Relaxed point defects in HfZr5N5 (C2/m)

Each is one defect in a periodic cell, named by the atoms that it adds and removes. Nearby atoms may have rearranged, and its site needn't be the most stable one. Unless it was free, the lattice is the bulk crystal's, which may come from another functional.

One interstitial Ni atom (Hf6N30NiZr30), relaxed in PBEsol with the lattice free:
67
Lattice="-3.0508 -6.8519 -6.1049 6.1016 0 12.2098 -10.2141 0 0.003" pbc="T T T"
Zr -9.187 -4.672 -3.049
Zr -6.214 -4.576 -2.015
N -1.008 -4.595 -2.003
N -6.09 -2.29 -1.993
Zr -1.146 -2.29 -1.994
N -8.198 -4.591 -0.985
Zr -3.04 -4.576 -0.964
N -3.125 -2.29 -0.986
Zr -8.114 -2.29 -0.92
N -5.114 -4.573 0.007
Hf 0.001 -4.573 0.002
Hf -5.107 -2.29 0.019
N -0.013 -2.29 0.025
N -5.114 -0.007 0.007
Hf 0.001 -0.007 0.002
N -7.126 -6.84 0.993
Zr -7.187 -4.567 0.985
N -2.011 -4.576 1.002
N -7.113 -2.29 1.033
Zr -2.082 -2.29 0.986
Zr -7.187 -0.012 0.985
N -2.011 -0.003 1.002
N -4.101 -6.837 2.008
Zr -3.995 -4.557 2.022
N 0.99 -4.576 2.011
Zr -9.111 -2.29 2.043
N -4.115 -2.29 2.011
Zr -3.995 -0.022 2.022
N 0.99 -0.004 2.011
Zr -6.136 -6.759 3.056
Zr -1.029 -4.58 3.055
Zr -6.136 -2.29 3.056
Zr -1.029 0 3.055
N 2.042 -6.837 4.102
N -3.048 -4.576 4.099
Zr 1.937 -4.557 4.087
N -8.158 -2.29 4.102
Zr -3.162 -2.29 4.07
N -3.048 -0.004 4.099
Zr 1.937 -0.022 4.087
N -5.147 -6.84 5.12
Zr -5.085 -4.567 5.128
N -0.048 -4.576 5.108
N -5.16 -2.29 5.08
Zr 0.023 -2.29 5.123
Zr -5.085 -0.012 5.128
N -0.048 -0.003 5.108
N -7.159 -4.573 6.105
Hf -2.06 -4.573 6.108
Hf -7.166 -2.29 6.094
N -2.045 -2.29 6.085
N -7.159 -0.007 6.105
Hf -2.06 -0.007 6.108
Zr -4.159 -2.29 7.033
N -4.075 -4.591 7.098
Zr 0.982 -4.576 7.073
N 1.066 -2.29 7.095
Zr 0.982 -0.004 7.073
Zr -6.058 -4.576 8.128
N -1.05 -4.595 8.113
Zr -0.913 -2.29 8.104
N 4.032 -2.29 8.102
Zr -6.058 -0.003 8.128
Ni -3.086 -2.29 9.161
Zr 2.021 -2.29 9.16
Zr -0.113 -0.003 10.194
Zr 3.061 -0.004 11.246
